Relaxed structures from a DFT study of C on O's site in ZrO2 (P21/c); on the O site with 4 Zr at a mean 2.21 Å

They can include metastable forms, forms that only their symmetry keeps from distorting, and reference structures, such as a clean host or a free molecule. Many lattices were held, and may come from another functional. Learned potentials proposed many of the starting structures, and made any amorphous part.

A supercell with the defect (1 C, 95 O and 48 Zr atoms, charge -1, net moment 1 μB), relaxed in HSE06:
144
Lattice="-4.2917 -10.4497 -5.2508 4.2917 -10.4497 5.2508 -11.1685 5.2249 5.2802" pbc="T T T"
Zr -3.383 -10.225 -3.726
O -4.952 -9.108 -2.738
O -4.499 -11.794 -2.494
O -4.496 -6.576 -2.498
O -2.627 -14.768 -1.825
O -7.774 -9.559 -1.821
O -2.619 -9.55 -1.835
O -2.63 -4.354 -1.831
Zr -6.059 -10.673 -1.518
Zr -6.057 -5.448 -1.519
Zr -3.817 -13.279 -1.093
Zr -8.962 -8.061 -1.084
Zr -3.817 -8.062 -1.094
O -2.113 -17.391 -0.788
O -7.25 -12.167 -0.789
O -2.105 -12.158 -0.783
O -12.414 -6.936 -0.757
O -7.249 -6.943 -0.782
O -2.107 -6.946 -0.789
O -0.227 -19.622 -0.094
O -5.374 -14.405 -0.118
O -0.229 -14.398 -0.126
O -10.535 -9.174 -0.105
O -5.383 -9.183 -0.113
O -0.245 -9.179 -0.132
O -10.515 -3.956 -0.101
O -5.384 -3.962 -0.115
O -0.227 -3.959 -0.126
O -4.927 -11.717 0.136
O -10.073 -6.497 0.149
O -4.924 -6.498 0.134
O -3.049 -13.953 0.803
O -8.197 -8.727 0.806
O -3.055 -8.735 0.798
O -13.344 -3.527 0.801
O -8.197 -3.505 0.812
O -3.059 -3.519 0.809
Zr -1.333 -18.067 1.101
Zr -6.495 -12.843 1.11
Zr -1.335 -12.837 1.106
Zr -11.649 -7.61 1.126
Zr -6.49 -7.613 1.116
Zr -1.337 -7.619 1.101
Zr -11.649 -2.397 1.114
Zr -6.486 -2.39 1.111
Zr -1.348 -2.395 1.094
Zr -4.24 -15.453 1.534
Zr 0.908 -15.457 1.52
Zr -9.402 -10.218 1.546
Zr -4.247 -10.227 1.54
Zr 0.923 -10.219 1.531
Zr -9.395 -5.001 1.548
Zr -4.248 -5.008 1.537
Zr 0.9 -4.996 1.528
Zr -4.245 0.223 1.53
O -2.526 -16.563 1.837
O -7.686 -11.341 1.846
O -2.54 -11.345 1.841
O -2.537 -6.13 1.844
O -7.676 -0.883 1.83
O -2.531 -0.889 1.83
O -12.843 -6.124 1.869
O -7.683 -6.12 1.851
O -5.792 -14.329 2.512
O -0.658 -14.34 2.499
O -10.963 -9.085 2.529
O -5.809 -9.102 2.517
O -0.672 -9.105 2.499
O -10.965 -3.884 2.522
O -5.808 -3.883 2.511
O -0.665 -3.882 2.505
O -5.808 1.344 2.516
O -5.326 -17.02 2.768
O -5.357 -11.791 2.766
O -0.218 -11.806 2.75
O -10.495 -11.721 2.779
O -10.508 -6.558 2.777
O -5.357 -6.568 2.766
O -0.205 -6.569 2.754
O -10.515 -1.349 2.765
O -5.353 -1.345 2.753
O -3.474 -14.78 3.432
O -8.555 -14.745 3.438
O -3.481 -9.553 3.431
O -8.623 -9.535 3.432
O -8.637 -4.335 3.441
O -3.478 -4.332 3.423
O -8.63 0.902 3.429
O 1.604 -9.614 3.467
Zr -6.909 -15.907 3.746
Zr -6.925 -10.672 3.742
Zr -1.765 -10.672 3.73
Zr -1.769 -5.449 3.734
Zr -12.077 -0.229 3.747
Zr -6.917 -0.22 3.732
Zr -12.08 -10.669 3.759
Zr -12.074 -5.443 3.758
Zr -6.919 -5.446 3.756
Zr -9.828 -13.294 4.138
Zr -4.672 -13.284 4.164
Zr 0.48 -13.29 4.154
Zr -9.828 -8.053 4.178
Zr -4.68 -8.056 4.173
Zr 0.477 -8.069 4.157
Zr -9.828 -2.835 4.174
Zr -4.676 -2.842 4.167
Zr -9.832 2.381 4.173
O -8.127 -1.705 4.428
O -8.116 -12.155 4.479
O -2.959 -12.17 4.465
O 2.185 -12.232 4.459
O -8.124 -6.936 4.488
O -2.969 -6.936 4.478
O -6.241 -9.185 5.147
O -1.091 -9.185 5.136
O -6.241 -3.953 5.123
O -10.95 -11.713 5.402
O -5.784 -11.722 5.391
O -0.631 -11.721 5.38
O -10.94 -6.489 5.406
O -5.797 -6.501 5.392
O -0.64 -6.492 5.386
O -10.948 -1.264 5.4
O -5.769 -1.249 5.375
O -10.942 3.956 5.411
O -3.883 -3.52 6.032
O -9.065 -8.741 6.068
O -3.913 -8.734 6.057
O 1.234 -8.72 6.063
O -9.102 -3.481 6.065
O -9.067 1.718 6.075
Zr -7.349 -7.614 6.384
Zr -2.201 -7.612 6.37
Zr -7.348 -2.336 6.373
Zr -5.109 -10.231 6.791
Zr -5.107 -4.984 6.822
O -8.557 -11.362 7.11
O -8.557 -6.131 7.114
O -3.372 -6.147 7.136
O -8.557 -0.86 7.12
O -6.684 -9.137 7.773
C -6.749 -3.883 7.767
O -6.213 -6.632 8.025
Zr -7.768 -5.435 9.017
